Relaxed structures from a DFT study of Zn on Ge's site at the 30° Shockley partial in Ge (Fd-3m)

They can include metastable forms and reference structures, such as a clean host or a free molecule. Learned potentials proposed many of the starting structures, and made any amorphous part.

The defect in the dipole's cell (Ge575Zn), relaxed in r2SCAN:
576
Lattice="21.4749 -19.7064 0.976 20.3655 19.7064 -0.8394 0 0 16.0607" pbc="T T T"
Ge 12.51 9.426 -0.345
Ge 28.774 10.248 -0.275
Ge 17.223 6.148 -0.168
Ge 26.499 6.957 -0.183
Ge 19.522 9.421 -0.157
Ge 26.473 9.408 -0.197
Ge 14.848 10.243 -0.226
Ge 14.868 12.718 -0.208
Ge 21.946 2.86 -0.052
Ge 17.279 3.687 -0.095
Ge 24.251 3.682 -0.075
Ge 24.191 6.137 -0.135
Ge 19.546 6.96 -0.138
Ge 21.843 10.235 -0.15
Ge 21.848 12.695 -0.123
Ge 17.208 13.531 -0.14
Ge 24.165 13.513 -0.147
Ge 17.264 15.998 -0.063
Ge 24.202 15.971 -0.082
Ge 19.61 16.813 -0.035
Ge 19.748 -0.416 0.088
Ge 15.2 0.405 0.074
Ge 22.049 0.403 0.067
Ge 12.934 -0.43 0.154
Ge 12.97 -2.902 0.288
Ge 26.895 -2.87 0.268
Ge 29.313 -6.97 0.419
Ge 31.661 -3.632 0.448
Ge 10.747 -6.305 0.463
Ge 31.636 -6.114 0.516
Ge 10.74 -3.897 0.459
Ge 8.41 -7.026 0.585
Ge 6.139 -2.896 0.699
Ge 33.974 -2.754 0.764
Ge 6.203 -0.41 0.873
Ge 3.947 0.429 0.971
Ge 41.289 -0.422 1.105
Ge 39 0.414 1.161
Ge 4.232 2.887 1.2
Zn 34.248 -0.402 1.342
Ge 6.602 3.688 1.279
Ge 6.647 6.154 1.366
Ge 34.574 3.74 1.513
Ge 34.59 6.186 1.555
Ge 8.996 6.94 1.577
Ge 11.343 10.274 1.634
Ge 13.71 6.139 1.742
Ge 29.966 7 1.685
Ge 29.946 9.441 1.702
Ge 9.599 -0.654 1.793
Ge 11.434 2.811 1.751
Ge 32.28 2.92 1.756
Ge 13.755 3.671 1.83
Ge 27.673 6.146 1.813
Ge 16.039 6.962 1.822
Ge 16.025 9.43 1.796
Ge 18.354 10.244 1.844
Ge 25.315 10.225 1.819
Ge 25.312 12.676 1.841
Ge 18.46 2.864 1.937
Ge 25.426 2.862 1.933
Ge 20.774 3.68 1.943
Ge 27.722 3.691 1.873
Ge 20.714 6.138 1.88
Ge 23.028 6.954 1.872
Ge 23.002 9.409 1.855
Ge 18.366 12.709 1.87
Ge 20.695 13.521 1.892
Ge 23.071 16.807 1.949
Ge 25.561 0.405 2.027
Ge 20.746 15.982 1.966
Ge 16.288 -0.419 2.134
Ge 23.258 -0.418 2.064
Ge 30.113 -0.382 2.057
Ge 11.748 0.383 2.134
Ge 18.588 0.408 2.093
Ge 18.767 -16.816 2.196
Ge 21.086 -15.984 2.172
Ge 21.07 -3.69 2.21
Ge 16.422 -2.877 2.227
Ge 23.383 -2.874 2.214
Ge 21.142 -13.525 2.251
Ge 16.526 -12.691 2.314
Ge 23.467 -12.708 2.264
Ge 16.527 -10.238 2.338
Ge 23.482 -10.246 2.297
Ge 18.838 -9.42 2.296
Ge 25.809 -9.434 2.342
Ge 18.814 -6.964 2.282
Ge 25.797 -6.971 2.323
Ge 14.173 -6.167 2.35
Ge 21.127 -6.147 2.269
Ge 14.129 -3.712 2.293
Ge 28.088 -3.686 2.319
Ge 28.124 -6.152 2.4
Ge 9.581 -3.011 2.432
Ge 30.402 -2.822 2.377
Ge 30.49 -10.28 2.506
Ge 11.898 -9.465 2.463
Ge 11.883 -7.025 2.482
Ge 32.296 0.558 2.462
Ge 32.834 -6.944 2.557
Ge 7.254 -6.22 2.611
Ge 7.276 -3.781 2.652
Ge 35.174 -6.124 2.75
Ge 35.194 -3.636 2.782
Ge 7.578 0.375 2.798
Ge 37.571 -2.871 2.918
Ge 2.833 -0.427 2.971
Ge 0.549 0.419 3.03
Ge 37.831 -0.408 3.15
Ge 35.568 0.476 3.25
Ge 7.801 2.823 3.268
Ge 35.719 2.913 3.506
Ge 10.175 6.081 3.62
Ge 33.435 7.006 3.578
Ge 10.172 3.584 3.684
Ge 31.116 3.866 3.706
Ge 31.101 6.277 3.704
Ge 12.51 6.941 3.721
Ge 12.511 9.427 3.67
Ge 28.791 10.232 3.738
Ge 17.217 6.143 3.847
Ge 26.51 6.963 3.827
Ge 26.479 9.415 3.816
Ge 14.844 10.255 3.785
Ge 14.858 12.736 3.799
Ge 14.95 2.855 3.882
Ge 28.882 2.88 3.88
Ge 17.273 3.68 3.922
Ge 24.259 3.68 3.937
Ge 24.202 6.137 3.878
Ge 19.541 6.958 3.877
Ge 19.522 9.42 3.855
Ge 21.844 10.236 3.863
Ge 21.856 12.697 3.888
Ge 17.2 13.533 3.876
Ge 24.176 13.514 3.865
Ge 24.223 15.973 3.927
Ge 28.901 0.41 4.024
Ge 21.954 2.861 3.961
Ge 17.25 16 3.953
Ge 19.593 16.814 3.984
Ge 19.797 -0.414 4.09
Ge 26.637 -0.42 4.094
Ge 15.075 0.401 4.122
Ge 22.096 0.406 4.069
Ge 22.221 -16.816 4.171
Ge 17.648 -15.959 4.229
Ge 24.56 -15.986 4.193
Ge 17.595 -3.695 4.234
Ge 24.561 -3.697 4.247
Ge 19.898 -2.87 4.206
Ge 12.768 -0.455 4.232
Ge 17.683 -13.51 4.303
Ge 24.622 -13.525 4.275
Ge 19.994 -12.692 4.268
Ge 26.96 -12.714 4.339
Ge 19.999 -10.236 4.301
Ge 22.317 -9.422 4.301
Ge 15.346 -6.973 4.345
Ge 22.294 -6.965 4.287
Ge 17.652 -6.15 4.291
Ge 24.615 -6.154 4.314
Ge 12.971 -2.904 4.309
Ge 26.875 -2.868 4.284
Ge 13.07 -10.268 4.44
Ge 26.986 -10.244 4.364
Ge 15.369 -9.424 4.356
Ge 29.335 -6.946 4.434
Ge 29.325 -9.43 4.485
Ge 10.7 -6.176 4.486
Ge 31.67 -6.083 4.527
Ge 10.683 -3.712 4.49
Ge 31.683 -3.585 4.455
Ge 8.406 -7.025 4.601
Ge 6.184 -2.927 4.704
Ge 34.075 -2.825 4.831
Ge 6.402 -0.46 4.819
Ge 4.101 0.408 4.934
Ge 32.293 0.644 5
Ge 41.216 -0.421 5.152
Ge 38.92 0.425 5.224
Ge 4.256 2.877 5.203
Ge 34.455 -0.395 5.256
Ge 6.617 3.68 5.274
Ge 6.658 6.15 5.37
Ge 34.583 3.798 5.508
Ge 32.29 2.998 5.639
Ge 34.591 6.227 5.573
Ge 9.003 6.94 5.586
Ge 11.344 10.276 5.648
Ge 29.958 7.01 5.749
Ge 29.945 9.448 5.743
Ge 11.404 2.792 5.78
Ge 13.738 3.653 5.85
Ge 13.7 6.126 5.761
Ge 27.665 6.154 5.835
Ge 16.031 6.955 5.835
Ge 16.022 9.426 5.803
Ge 25.314 10.221 5.834
Ge 18.465 2.864 5.948
Ge 27.712 3.7 5.88
Ge 20.716 6.139 5.891
Ge 23.031 6.953 5.882
Ge 23.001 9.408 5.867
Ge 18.353 10.238 5.856
Ge 18.371 12.703 5.879
Ge 25.307 12.671 5.861
Ge 20.7 13.52 5.901
Ge 30.251 -0.367 5.963
Ge 25.418 2.864 5.957
Ge 20.777 3.682 5.955
Ge 20.755 15.981 5.971
Ge 23.083 16.808 5.953
Ge 16.326 -0.42 6.1
Ge 23.223 -0.419 6.116
Ge 18.617 0.409 6.075
Ge 25.512 0.409 6.095
Ge 18.755 -16.813 6.226
Ge 21.08 -15.983 6.195
Ge 21.066 -3.69 6.229
Ge 16.427 -2.878 6.233
Ge 23.377 -2.873 6.233
Ge 21.136 -13.523 6.27
Ge 16.534 -12.679 6.324
Ge 23.462 -12.701 6.283
Ge 23.483 -10.239 6.313
Ge 18.84 -9.415 6.314
Ge 18.812 -6.962 6.303
Ge 25.806 -6.96 6.336
Ge 21.124 -6.146 6.288
Ge 14.135 -3.714 6.314
Ge 28.103 -3.664 6.328
Ge 11.576 0.356 6.256
Ge 16.53 -10.231 6.355
Ge 25.813 -9.426 6.36
Ge 11.886 -7.029 6.446
Ge 14.179 -6.17 6.358
Ge 28.137 -6.135 6.411
Ge 30.435 -2.806 6.393
Ge 30.494 -10.279 6.52
Ge 11.898 -9.467 6.451
Ge 32.833 -6.942 6.578
Ge 7.248 -6.226 6.632
Ge 9.549 -3.002 6.581
Ge 7.254 -3.789 6.7
Ge 35.177 -6.146 6.786
Ge 35.212 -3.672 6.868
Ge 2.897 -0.424 6.922
Ge 7.396 0.413 6.92
Ge 37.576 -2.878 6.953
Ge 0.609 0.421 6.995
Ge 37.74 -0.41 7.227
Ge 9.531 -0.649 7.254
Ge 7.766 2.846 7.301
Ge 35.438 0.45 7.365
Ge 35.658 2.915 7.494
Ge 10.167 6.085 7.639
Ge 33.431 7.019 7.601
Ge 10.155 3.591 7.705
Ge 31.158 3.709 7.719
Ge 31.138 6.168 7.718
Ge 12.505 6.941 7.736
Ge 12.512 9.425 7.683
Ge 26.498 6.959 7.847
Ge 26.473 9.409 7.834
Ge 14.851 10.24 7.8
Ge 28.774 10.248 7.756
Ge 14.875 12.712 7.818
Ge 14.965 2.854 7.894
Ge 28.872 2.892 7.889
Ge 17.28 3.687 7.933
Ge 17.224 6.147 7.859
Ge 24.191 6.139 7.896
Ge 19.546 6.96 7.89
Ge 19.523 9.421 7.87
Ge 21.844 10.235 7.878
Ge 21.849 12.695 7.904
Ge 17.215 13.521 7.889
Ge 24.166 13.512 7.881
Ge 24.203 15.97 7.947
Ge 29.064 0.443 7.978
Ge 21.946 2.861 7.979
Ge 24.25 3.684 7.956
Ge 17.276 15.984 7.967
Ge 19.617 16.809 7.995
Ge 19.747 -0.415 8.121
Ge 26.76 -0.412 8.075
Ge 15.2 0.404 8.104
Ge 22.045 0.405 8.101
Ge 22.237 -16.816 8.182
Ge 24.575 -15.988 8.196
Ge 19.889 -2.87 8.224
Ge 12.935 -0.43 8.184
Ge 17.614 -15.98 8.253
Ge 17.664 -13.521 8.321
Ge 24.628 -13.527 8.282
Ge 19.982 -12.703 8.286
Ge 26.968 -12.722 8.349
Ge 19.996 -10.243 8.316
Ge 22.316 -9.424 8.318
Ge 22.299 -6.964 8.301
Ge 17.64 -6.147 8.308
Ge 24.622 -6.149 8.327
Ge 17.586 -3.691 8.252
Ge 24.569 -3.689 8.259
Ge 12.97 -2.902 8.318
Ge 26.891 -2.866 8.298
Ge 26.988 -10.25 8.377
Ge 15.362 -9.427 8.373
Ge 15.335 -6.976 8.364
Ge 13.051 -10.242 8.462
Ge 29.325 -9.433 8.498
Ge 29.328 -6.948 8.451
Ge 10.748 -6.306 8.494
Ge 31.663 -6.09 8.549
Ge 10.74 -3.898 8.489
Ge 31.664 -3.593 8.488
Ge 8.41 -7.026 8.615
Ge 6.141 -2.897 8.727
Ge 34.036 -2.831 8.885
Ge 6.205 -0.411 8.897
Ge 3.95 0.429 8.995
Ge 41.3 -0.425 9.129
Ge 39.017 0.418 9.189
Ge 4.234 2.886 9.231
Ge 6.603 3.688 9.308
Ge 34.262 -0.388 9.381
Ge 6.649 6.155 9.396
Ge 34.567 3.764 9.545
Ge 34.586 6.204 9.586
Ge 8.997 6.94 9.606
Ge 29.96 7.011 9.721
Ge 29.944 9.449 9.737
Ge 11.345 10.27 9.662
Ge 9.598 -0.655 9.822
Ge 11.434 2.809 9.78
Ge 32.263 2.992 9.77
Ge 13.711 6.137 9.771
Ge 27.669 6.152 9.846
Ge 16.04 6.958 9.85
Ge 16.027 9.423 9.822
Ge 13.755 3.67 9.859
Ge 27.717 3.697 9.905
Ge 20.713 6.14 9.91
Ge 23.027 6.955 9.903
Ge 23.001 9.411 9.885
Ge 18.356 10.239 9.874
Ge 25.314 10.226 9.85
Ge 18.371 12.702 9.902
Ge 25.311 12.677 9.871
Ge 20.698 13.518 9.922
Ge 18.46 2.865 9.967
Ge 25.422 2.865 9.966
Ge 20.773 3.682 9.975
Ge 20.75 15.978 9.998
Ge 23.074 16.806 9.979
Ge 23.254 -0.417 10.098
Ge 30.096 -0.395 10.067
Ge 18.587 0.41 10.125
Ge 25.554 0.408 10.063
Ge 18.768 -16.817 10.229
Ge 21.088 -15.985 10.203
Ge 21.068 -3.689 10.24
Ge 23.381 -2.873 10.245
Ge 16.287 -0.418 10.166
Ge 11.748 0.382 10.164
Ge 21.14 -13.526 10.282
Ge 16.526 -12.688 10.345
Ge 23.466 -12.708 10.294
Ge 23.482 -10.246 10.327
Ge 18.837 -9.42 10.326
Ge 18.814 -6.964 10.312
Ge 21.126 -6.146 10.299
Ge 14.129 -3.71 10.324
Ge 28.086 -3.682 10.349
Ge 16.422 -2.875 10.258
Ge 16.526 -10.237 10.369
Ge 25.811 -9.432 10.373
Ge 25.799 -6.968 10.352
Ge 14.173 -6.166 10.381
Ge 28.127 -6.147 10.431
Ge 30.407 -2.824 10.428
Ge 32.25 0.634 10.412
Ge 30.492 -10.279 10.536
Ge 11.897 -9.461 10.5
Ge 11.882 -7.022 10.517
Ge 9.581 -3.012 10.462
Ge 32.84 -6.949 10.592
Ge 7.254 -6.221 10.642
Ge 7.275 -3.781 10.682
Ge 35.19 -6.164 10.791
Ge 7.575 0.374 10.828
Ge 35.235 -3.695 10.875
Ge 37.605 -2.896 10.959
Ge 2.842 -0.428 10.995
Ge 0.563 0.417 11.054
Ge 37.899 -0.436 11.186
Ge 35.64 0.389 11.301
Ge 7.8 2.822 11.297
Ge 35.702 2.874 11.498
Ge 10.175 6.079 11.65
Ge 33.436 7.001 11.617
Ge 10.172 3.583 11.713
Ge 31.111 3.873 11.748
Ge 31.098 6.281 11.74
Ge 12.511 9.422 11.7
Ge 12.509 6.937 11.75
Ge 26.478 9.417 11.848
Ge 14.85 10.235 11.816
Ge 28.79 10.234 11.774
Ge 14.869 12.705 11.838
Ge 14.95 2.856 11.913
Ge 28.878 2.884 11.912
Ge 17.217 6.143 11.879
Ge 24.201 6.139 11.91
Ge 19.54 6.958 11.908
Ge 26.509 6.965 11.861
Ge 19.522 9.42 11.887
Ge 21.843 10.236 11.895
Ge 21.856 12.696 11.921
Ge 17.207 13.518 11.911
Ge 24.176 13.514 11.896
Ge 21.954 2.863 11.993
Ge 17.272 3.681 11.953
Ge 24.259 3.682 11.971
Ge 17.259 15.981 12.001
Ge 24.223 15.973 11.959
Ge 19.6 16.807 12.018
Ge 19.796 -0.412 12.122
Ge 26.65 -0.417 12.121
Ge 22.096 0.407 12.102
Ge 28.92 0.413 12.054
Ge 22.224 -16.817 12.202
Ge 24.562 -15.986 12.222
Ge 19.898 -2.87 12.237
Ge 15.073 0.402 12.153
Ge 17.635 -15.985 12.262
Ge 17.673 -13.526 12.332
Ge 24.622 -13.525 12.305
Ge 19.987 -12.703 12.299
Ge 19.994 -10.243 12.33
Ge 22.313 -9.427 12.331
Ge 22.293 -6.968 12.316
Ge 17.652 -6.15 12.321
Ge 24.614 -6.155 12.343
Ge 17.595 -3.695 12.265
Ge 24.559 -3.696 12.275
Ge 12.97 -2.903 12.34
Ge 26.874 -2.868 12.316
Ge 12.765 -0.455 12.263
Ge 26.961 -12.715 12.369
Ge 26.986 -10.245 12.394
Ge 15.369 -9.425 12.387
Ge 15.346 -6.973 12.376
Ge 13.071 -10.27 12.475
Ge 29.325 -9.433 12.514
Ge 29.333 -6.949 12.465
Ge 10.699 -6.174 12.519
Ge 10.682 -3.71 12.522
Ge 31.689 -3.599 12.498
Ge 8.405 -7.024 12.634
Ge 31.671 -6.094 12.56
Ge 6.184 -2.927 12.735
Ge 34.083 -2.852 12.88
Ge 6.401 -0.46 12.85
Ge 4.099 0.407 12.966
Ge 32.34 0.615 12.986
Ge 41.246 -0.427 13.179
Ge 4.255 2.876 13.234
Ge 34.499 -0.43 13.305
Ge 38.971 0.415 13.25
Ge 6.616 3.678 13.303
Ge 6.656 6.148 13.4
Ge 34.597 3.75 13.537
Ge 34.599 6.194 13.6
Ge 9.001 6.936 13.616
Ge 32.3 2.969 13.659
Ge 11.341 10.268 13.678
Ge 11.403 2.793 13.811
Ge 13.699 6.126 13.792
Ge 29.962 7.004 13.788
Ge 16.022 9.422 13.84
Ge 29.946 9.443 13.777
Ge 13.737 3.653 13.881
Ge 27.716 3.698 13.916
Ge 20.716 6.139 13.923
Ge 27.666 6.152 13.867
Ge 16.031 6.953 13.869
Ge 23.029 6.954 13.914
Ge 23 9.409 13.899
Ge 18.354 10.236 13.891
Ge 25.313 10.222 13.866
Ge 18.371 12.7 13.918
Ge 25.306 12.672 13.893
Ge 20.7 13.518 13.935
Ge 30.283 -0.38 13.982
Ge 18.464 2.865 13.98
Ge 25.421 2.863 13.989
Ge 20.776 3.682 13.987
Ge 20.756 15.979 14.006
Ge 23.082 16.809 13.986
Ge 16.325 -0.42 14.13
Ge 23.231 -0.419 14.144
Ge 18.615 0.409 14.106
Ge 25.525 0.407 14.126
Ge 21.081 -15.983 14.224
Ge 18.76 -16.817 14.255
Ge 21.137 -13.524 14.3
Ge 23.461 -12.702 14.312
Ge 23.481 -10.241 14.342
Ge 18.839 -9.42 14.344
Ge 18.812 -6.964 14.332
Ge 21.125 -6.148 14.318
Ge 14.134 -3.714 14.344
Ge 21.067 -3.69 14.258
Ge 16.427 -2.878 14.264
Ge 23.378 -2.874 14.264
Ge 11.574 0.357 14.287
Ge 16.534 -12.69 14.356
Ge 16.529 -10.237 14.385
Ge 25.811 -9.428 14.389
Ge 25.803 -6.963 14.365
Ge 14.178 -6.17 14.388
Ge 28.133 -6.141 14.441
Ge 28.1 -3.669 14.355
Ge 30.433 -2.824 14.43
Ge 11.899 -9.47 14.484
Ge 11.886 -7.03 14.477
Ge 30.49 -10.285 14.55
Ge 32.829 -6.953 14.613
Ge 9.548 -3 14.612
Ge 7.246 -6.225 14.665
Ge 7.252 -3.788 14.732
Ge 35.178 -6.171 14.808
Ge 35.2 -3.709 14.921
Ge 37.564 -2.879 14.98
Ge 2.898 -0.423 14.959
Ge 0.611 0.416 15.032
Ge 7.393 0.413 14.953
Ge 37.757 -0.402 15.222
Ge 9.529 -0.647 15.287
Ge 7.764 2.846 15.332
Ge 35.459 0.382 15.452
Ge 35.678 2.867 15.526
Ge 33.439 6.999 15.628
Ge 10.153 3.591 15.735
Ge 10.165 6.086 15.67
Ge 31.15 6.14 15.748
Ge 31.182 3.671 15.762
Ge 12.504 6.941 15.768
Ge 14.964 2.855 15.924
Ge 28.883 2.883 15.919
Ge 29.096 0.437 16.012
Ge 26.782 -0.415 16.103
Ge 22.235 -16.818 16.21
Ge 24.571 -15.991 16.226
Ge 17.61 -15.981 16.279
Ge 24.625 -13.531 16.312
Ge 19.984 -12.702 16.317
Ge 19.998 -10.242 16.347
Ge 22.317 -9.424 16.348
Ge 22.3 -6.964 16.331
Ge 17.64 -6.15 16.338
Ge 17.586 -3.693 16.282
Ge 24.571 -3.689 16.289
Ge 19.89 -2.872 16.254
Ge 17.669 -13.522 16.353
Ge 26.963 -12.729 16.378
Ge 26.981 -10.26 16.407
Ge 15.363 -9.432 16.403
Ge 15.334 -6.979 16.394
Ge 24.623 -6.15 16.358
Ge 13.054 -10.256 16.488
Ge 29.314 -9.447 16.528
